Relaxed structures: Pm-3m RuAl(110) on Fm-3m RbI(110)

3 cells of RuAl(110) on 1 of RbI(110), with [1-11] along [1-10]; the film is strained by +0.3% and +0.3% in the plane and +0.0% along its normal. The learned potential PET-MAD placed the film on the substrate, for up to three pairs of terminations. DFT then relaxed up to 6 Å on each side of the interface, with the rest of the substrate held and the rest of the film rigid, and the same atoms of each slab alone.

The interface (18 Al, 7 I, 7 Rb and 18 Ru atoms), relaxed in r2SCAN+rVV10:
50
Lattice="5.1726 0 0 0 7.3152 0 0 0 43.2" pbc="T T F"
I 0.001 3.662 7.188
Rb 0.002 0 7.264
I 2.585 0.004 9.704
Rb 2.589 3.661 9.714
Rb 0 0 12.335
I 0 3.658 12.335
I 2.586 0 14.921
Rb 2.586 3.658 14.921
Rb 0 0 17.508
I 0 3.658 17.508
I 2.534 0.052 19.977
Rb 2.733 3.712 20.221
Rb 5.058 0.086 22.436
I 0.388 3.76 22.979
Ru 1.345 4.956 25.448
Ru 4.865 2.549 25.463
Ru 3.113 0.092 25.588
Al 2.299 2.517 25.623
Al 3.906 4.987 25.631
Al 0.535 0.098 25.665
Al 3.989 1.328 27.636
Al 0.521 3.758 27.583
Al 2.224 6.178 27.632
Ru 1.393 1.324 27.688
Ru 3.105 3.752 27.678
Ru 4.82 6.189 27.685
Ru 3.106 0.096 29.735
Ru 4.843 2.545 29.735
Ru 1.372 4.966 29.734
Al 0.52 0.097 29.766
Al 2.256 2.536 29.77
Al 3.959 4.974 29.768
Al 3.969 1.317 31.848
Al 0.521 3.755 31.848
Al 2.245 6.193 31.848
Ru 1.384 1.316 31.863
Ru 3.108 3.755 31.863
Ru 4.832 6.193 31.863
Ru 3.108 0.097 33.93
Ru 4.832 2.536 33.93
Ru 1.384 4.974 33.93
Al 0.521 0.097 33.962
Al 2.246 2.536 33.962
Al 3.97 4.974 33.962
Ru 1.387 1.319 36.029
Al 3.971 1.319 35.998
Al 0.523 3.757 35.998
Ru 3.111 3.757 36.029
Al 2.247 6.196 35.998
Ru 4.835 6.195 36.029

The slab of Fm-3m RbI(110) alone (7 I and 7 Rb atoms), relaxed in r2SCAN+rVV10:
14
Lattice="5.1726 0 0 0 7.3152 0 0 0 28.8" pbc="T T F"
Rb 0.002 0 6.739
I 0.001 3.662 6.663
I 2.585 0.004 9.179
Rb 2.589 3.661 9.189
Rb 0 0 11.81
I 0 3.658 11.81
I 2.586 0 14.396
Rb 2.586 3.658 14.396
Rb 0 0 16.983
I 0 3.658 16.983
Rb 2.592 3.644 19.614
I 2.586 7.305 19.601
I 0.001 3.639 22.137
Rb 0.004 7.293 22.054

The strained slab of Pm-3m RuAl(110) alone (18 Al and 18 Ru atoms), relaxed in r2SCAN+rVV10:
36
Lattice="5.1726 0 0 0 7.3152 0 0 0 24" pbc="T T F"
Al 0.531 0.096 6.789
Ru 3.118 0.096 6.753
Al 2.256 2.534 6.789
Ru 4.843 2.535 6.753
Ru 1.393 4.973 6.753
Al 3.979 4.973 6.789
Al 3.98 1.315 8.835
Al 0.531 3.754 8.836
Al 2.256 6.192 8.835
Ru 1.393 1.315 8.87
Ru 3.118 3.753 8.87
Ru 4.842 6.192 8.87
Ru 3.117 0.096 10.935
Ru 4.841 2.534 10.935
Ru 1.393 4.973 10.935
Al 0.531 0.096 10.956
Al 2.255 2.534 10.956
Al 3.98 4.973 10.956
Al 3.978 1.315 13.04
Al 0.53 3.753 13.04
Al 2.254 6.192 13.04
Ru 1.393 1.314 13.055
Ru 3.118 3.753 13.055
Ru 4.842 6.191 13.055
Ru 3.118 0.096 15.121
Ru 4.842 2.534 15.121
Ru 1.394 4.972 15.121
Al 0.531 0.096 15.153
Al 2.255 2.534 15.153
Al 3.979 4.972 15.153
Ru 1.396 1.317 17.221
Al 3.981 1.317 17.189
Al 0.532 3.756 17.189
Ru 3.12 3.755 17.221
Al 2.256 6.194 17.189
Ru 4.845 6.194 17.221
